Relaxed crystal structures

GeB2Se5 (P-4m2), relaxed in r2SCAN+rVV10:
{"group": "P-4m2", "cell": {"a": 3.444, "c": 14.719}, "sites": [["Ge", "1a", 0, 0, 0], ["B", "2g", 0, 0.5, 0.4113], ["Se", "1d", 0, 0, 0.5], ["Se", "2f", 0.5, 0.5, 0.3337], ["Se", "2g", 0, 0.5, 0.1065]]}

GeB2Se5 (Pbcn), relaxed in r2SCAN+rVV10:
{"group": "Pbcn", "cell": {"a": 7.715, "b": 16.55, "c": 6.421}, "sites": [["Ge", "4c", 0, 0.3319, 0.25], ["Se", "4c", 0, 0.0836, 0.25], ["B", "8d", 0.1485, 0.1479, 0.4332], ["Se", "8d", 0.1471, 0.2602, 0.5124], ["Se", "8d", 0.3103, 0.0758, 0.5787]]}

GeB2Se5 (C2221), relaxed in r2SCAN+rVV10:
{"group": "C222_1", "cell": {"a": 8.519, "b": 8.541, "c": 12.676}, "sites": [["Ge", "4a", 0.2977, 0, 0], ["Se", "4b", 0, 0.6376, 0.25], ["B", "8c", 0.0305, 0.7791, 0.1296], ["Se", "8c", 0.1538, 0.968, 0.1595], ["Se", "8c", -0.0447, 0.7317, 0.9898]]}

GeB2Se5 (C2), relaxed in r2SCAN+rVV10:
{"group": "I2", "cell": {"a": 7.891, "b": 5.073, "c": 8.015, "beta": 90.96}, "sites": [["Ge", "2a", 0, 0, 0], ["B", "4c", 0.1924, 0.0338, 0.5998], ["Se", "4c", 0.1116, 0.2976, 0.7857], ["Se", "4c", 0.2778, 0.2326, 0.3998], ["Se", "2b", 0.5, 0.3084, 0]]}

GeB2Se5 (Cmc21), relaxed in r2SCAN+rVV10:
{"group": "Cmc2_1", "cell": {"a": 17.578, "b": 6.193, "c": 5.841}, "sites": [["Ge", "4a", 0, 0.1507, 0], ["B", "8b", 0.2036, 0.162, 0.0337], ["Se", "4a", 0, 0.2126, 0.6053], ["Se", "8b", 0.1116, 0.3224, 0.1473], ["Se", "8b", 0.2037, 0.1584, 0.6588]]}

B2Se3 (Cmc21), no spin, relaxed in r2SCAN+rVV10:
{"group": "Cmc2_1", "cell": {"a": 10.168, "b": 5.989, "c": 5.625}, "sites": [["B", "8b", 0.1654, 0.1593, 0.03], ["Se", "8b", 0.1702, 0.1685, 0.6522], ["Se", "4a", 0, 0.3082, 0.148]]}

GeB2Se5 (P-1), relaxed in r2SCAN+rVV10:
{"group": "P-1", "cell": {"a": 6.564, "b": 6.484, "c": 17.92, "alpha": 96.1, "beta": 84.28, "gamma": 90.07}, "sites": [["Ge", "2i", 0.1161, 0.2779, 0.3689], ["Ge", "2i", 0.615, 0.1452, 0.3675], ["Se", "2i", 0.8095, 0.3836, 0.442], ["Se", "2i", 0.3111, 0.0838, 0.443], ["Se", "2i", 0.3194, 0.5515, 0.3253], ["Se", "2i", 0.8185, 0.846, 0.3251], ["Se", "2i", 0.0545, 0.0518, 0.2592], ["Se", "2i", 0.5461, 0.3014, 0.2576], ["B", "2i", 0.9818, 0.2641, 0.0473], ["B", "2i", 0.983, 0.7635, 0.0472], ["B", "2i", 0.6286, 0.9964, 0.9879], ["B", "2i", 0.6287, 0.4964, 0.9882], ["Se", "2i", 0.8014, 0.0241, 0.0839], ["Se", "2i", 0.8016, 0.5251, 0.0845], ["Se", "2i", 0.2726, 0.2742, 0.0805], ["Se", "2i", 0.274, 0.7731, 0.0806]]}

GeB2Se5 (C2/c), relaxed in r2SCAN+rVV10:
{"group": "C2/c", "cell": {"a": 10.454, "b": 12.08, "c": 7.186, "beta": 117.18}, "sites": [["Ge", "4e", 0, 0.0678, 0.25], ["Se", "4e", 0, 0.6199, 0.25], ["B", "8f", 0.3418, -0.0164, 0.6335], ["Se", "8f", 0.1509, 0.9167, 0.4874], ["Se", "8f", 0.3731, 0.141, 0.6648]]}

GeB2Se5 (Cmcm), relaxed in r2SCAN+rVV10:
{"group": "Cmcm", "cell": {"a": 3.8, "b": 12.409, "c": 17.233}, "sites": [["Ge", "4c", 0, 0.9727, 0.25], ["Se", "4c", 0, 0.5921, 0.25], ["Se", "8f", 0, 0.8511, 0.3558], ["B", "8f", 0, 0.9485, 0.4425], ["Se", "8f", 0, 0.1063, 0.4501]]}

GeB2Se5 (P-1), relaxed in r2SCAN+rVV10:
{"group": "P-1", "cell": {"a": 6.565, "b": 6.486, "c": 34.651, "alpha": 93.14, "beta": 92.18, "gamma": 90.03}, "sites": [["Ge", "2i", 0.229, 0.2522, 0.28], ["Ge", "2i", 0.7275, 0.1196, 0.2792], ["Ge", "2i", 0.0959, 0.6602, 0.4146], ["Ge", "2i", 0.596, 0.7898, 0.4146], ["Se", "2i", 0.9496, 0.3475, 0.3174], ["Se", "2i", 0.4518, 0.047, 0.3179], ["Se", "2i", 0.416, 0.532, 0.2577], ["Se", "2i", 0.9156, 0.8267, 0.2575], ["Se", "2i", 0.1264, 0.0421, 0.2237], ["Se", "2i", 0.6172, 0.2917, 0.2229], ["Se", "2i", 0.3732, 0.5616, 0.3767], ["Se", "2i", 0.8734, 0.866, 0.3766], ["Se", "2i", 0.9048, 0.3794, 0.4355], ["Se", "2i", 0.4051, 0.0828, 0.4354], ["Se", "2i", 0.2013, 0.8687, 0.471], ["Se", "2i", 0.7012, 0.6144, 0.471], ["B", "2i", 0.9734, 0.2838, 0.115], ["B", "2i", 0.9744, 0.7832, 0.115], ["B", "2i", 0.9734, 0.7694, 0.0666], ["B", "2i", 0.9731, 0.2694, 0.0666], ["B", "2i", 0.5981, 0.0245, 0.0847], ["B", "2i", 0.5983, 0.5245, 0.0847], ["B", "2i", 0.35, 0.0282, 0.0971], ["B", "2i", 0.35, 0.5282, 0.0969], ["Se", "2i", 0.8069, 0.0387, 0.1339], ["Se", "2i", 0.8072, 0.5394, 0.1341], ["Se", "2i", 0.1407, 0.014, 0.0477], ["Se", "2i", 0.1405, 0.5139, 0.0477], ["Se", "2i", 0.2767, 0.2889, 0.1321], ["Se", "2i", 0.278, 0.7879, 0.1321], ["Se", "2i", 0.6702, 0.7642, 0.0495], ["Se", "2i", 0.6702, 0.2643, 0.0495]]}

GeB2Se5 (I41/a), relaxed in r2SCAN+rVV10:
{"group": "I4_1/a", "origin": 1, "cell": {"a": 7.128, "c": 33.983}, "sites": [["Ge", "8e", 0, 0, 0.2914], ["Se", "8e", 0, 0, 0.1698], ["B", "16f", 0.1632, 0.1635, 0.201], ["Se", "16f", 0.201, 0.2015, 0.2565], ["Se", "16f", 0.3153, 0.3156, 0.1648]]}

GeB2Se5 (P42/mcm), relaxed in r2SCAN+rVV10:
{"group": "P4_2/mcm", "cell": {"a": 6.752, "c": 17.063}, "sites": [["Ge", "4i", 0.1641, 0.1641, 0], ["Se", "4j", 0.1886, 0.1886, 0.5], ["Se", "8o", 0.3004, 0.3004, 0.1153], ["B", "8o", 0.1388, 0.1388, 0.1904], ["Se", "8o", 0.1753, 0.1753, 0.3104]]}

GeB2Se5 (Pmmn), relaxed in r2SCAN+rVV10:
{"group": "Pmmn", "origin": 2, "cell": {"a": 6.918, "b": 10.454, "c": 14.811}, "sites": [["Ge", "2a", 0.25, 0.25, 0.0413], ["Ge", "4e", 0.25, 0.573, 0.3729], ["B", "2a", 0.25, 0.25, 0.3763], ["B", "2b", 0.25, 0.75, 0.9493], ["B", "8g", -0.0009, 0.589, 0.7842], ["Se", "2b", 0.25, 0.75, 0.4707], ["Se", "4e", 0.25, 0.0631, 0.1322], ["Se", "4e", 0.25, 0.1047, 0.4677], ["Se", "4e", 0.25, 0.584, 0.8722], ["Se", "4f", 0.5038, 0.25, 0.2973], ["Se", "4f", 0.5311, 0.25, 0.9555], ["Se", "8g", 0.027, 0.0774, 0.7173]]}
